Relaxed surfaces of NiCuSb2 (P-3m1)

Miller indices refer to the conventional cell with roughly a = 4.0 Å, c = 5.1 Å. A slab's termination, or an adsorbate's site, needn't be the most stable one. Unless it was free, the lattice is the bulk crystal's, which may come from another functional.

A (10-10) slab (3 Cu, 3 Ni and 6 Sb atoms), relaxed in RPBE:
12
Lattice="4.1436 0 0 0 5.2044 0 0 0 23.8492" pbc="T T F"
Sb 0 3.965 7.31
Cu 2.072 2.51 8.366
Ni 2.072 5.044 8.482
Sb 0 1.132 9.361
Sb 2.072 3.977 10.853
Ni 0 0 11.925
Cu 0 2.602 11.925
Sb 2.072 1.228 12.997
Sb 0 4.072 14.488
Ni 2.072 0.16 15.367
Cu 2.072 2.694 15.483
Sb 0 1.24 16.539

A (10-10) slab with C added as an adsorbate (1 C, 6 Cu, 6 Ni and 12 Sb atoms), relaxed in RPBE with the first 16 atoms held:
25
Lattice="4.1436 5.2044 0 -4.1436 5.2044 0 0 0 23.8492" pbc="T T F"
Sb 0 3.965 6.06
Sb 0 9.169 6.06
Cu -2.072 7.715 7.116
Cu 2.072 7.715 7.116
Ni -2.072 5.044 7.232
Ni 2.072 5.044 7.232
Sb 0 1.132 8.111
Sb 0 6.336 8.111
Sb -2.072 3.977 9.603
Sb 2.072 3.977 9.603
Ni 0 0 10.675
Cu 0 2.602 10.675
Ni 0 5.204 10.675
Cu 0 7.807 10.675
Sb -2.072 6.432 11.747
Sb 2.072 6.432 11.747
Sb 0 3.903 13.083
Sb 0 9.413 13.298
Cu -2.074 2.758 14.315
Cu 2.074 2.758 14.315
Ni -1.823 5.442 14.26
Ni 1.823 5.442 14.26
C 0 5.495 14.658
Sb 0 1.23 15.346
Sb 0 7.187 15.907

A (10-10) slab with C added as an adsorbate (1 C, 6 Cu, 6 Ni and 12 Sb atoms), relaxed in RPBE with the first 16 atoms held:
25
Lattice="4.1436 5.2044 0 -4.1436 5.2044 0 0 0 23.8492" pbc="T T F"
Sb 0 3.965 6.06
Sb 0 9.169 6.06
Cu -2.072 7.715 7.116
Cu 2.072 7.715 7.116
Ni -2.072 5.044 7.232
Ni 2.072 5.044 7.232
Sb 0 1.132 8.111
Sb 0 6.336 8.111
Sb -2.072 3.977 9.603
Sb 2.072 3.977 9.603
Ni 0 0 10.675
Cu 0 2.602 10.675
Ni 0 5.204 10.675
Cu 0 7.807 10.675
Sb -2.072 6.432 11.747
Sb 2.072 6.432 11.747
Sb -0.347 9.179 13.033
Sb 0.136 4.001 13.155
Ni -1.663 5.399 14.171
Ni 2.031 5.484 14.16
Cu 1.992 2.587 14.456
Cu -1.928 2.772 14.501
C -3.074 4.313 14.669
Sb 0.165 6.652 15.545
Sb 0.095 0.853 15.596

A (10-10) slab (6 Cu, 6 Ni and 12 Sb atoms), relaxed in RPBE with the first 16 atoms held:
24
Lattice="4.1436 5.2044 0 -4.1436 5.2044 0 0 0 23.8492" pbc="T T F"
Sb 0 3.965 6.06
Sb 0 9.169 6.06
Cu -2.072 7.715 7.116
Cu 2.072 7.715 7.116
Ni -2.072 5.044 7.232
Ni 2.072 5.044 7.232
Sb 0 1.132 8.111
Sb 0 6.336 8.111
Sb -2.072 3.977 9.603
Sb 2.072 3.977 9.603
Ni 0 0 10.675
Cu 0 2.602 10.675
Ni 0 5.204 10.675
Cu 0 7.807 10.675
Sb -2.072 6.432 11.747
Sb 2.072 6.432 11.747
Sb 0 4.071 13.224
Sb 0 9.275 13.225
Ni -2.071 5.36 14.114
Ni 2.071 5.36 14.114
Cu -2.071 2.691 14.226
Cu 2.071 2.691 14.226
Sb 0 1.235 15.286
Sb 0 6.443 15.285

A (10-10) slab with CH3 added as an adsorbate (1 C, 6 Cu, 3 H, 6 Ni and 12 Sb atoms), relaxed in RPBE with the first 16 atoms held:
28
Lattice="4.1436 5.2044 0 -4.1436 5.2044 0 0 0 23.8492" pbc="T T F"
Sb 0 3.965 6.06
Sb 0 9.169 6.06
Cu -2.072 7.715 7.116
Cu 2.072 7.715 7.116
Ni -2.072 5.044 7.232
Ni 2.072 5.044 7.232
Sb 0 1.132 8.111
Sb 0 6.336 8.111
Sb -2.072 3.977 9.603
Sb 2.072 3.977 9.603
Ni 0 0 10.675
Cu 0 2.602 10.675
Ni 0 5.204 10.675
Cu 0 7.807 10.675
Sb -2.072 6.432 11.747
Sb 2.072 6.432 11.747
Sb 0 4.1 13.163
Sb 0 9.227 13.221
Ni -2.064 5.327 14.104
Ni 2.064 5.327 14.104
Cu -2.07 2.676 14.28
Cu 2.07 2.676 14.28
Sb 0 1.226 15.281
Sb 0 6.394 15.291
C 0 0.583 17.403
H 0 9.896 17.434
H -3.241 6.184 17.881
H 3.241 6.184 17.881
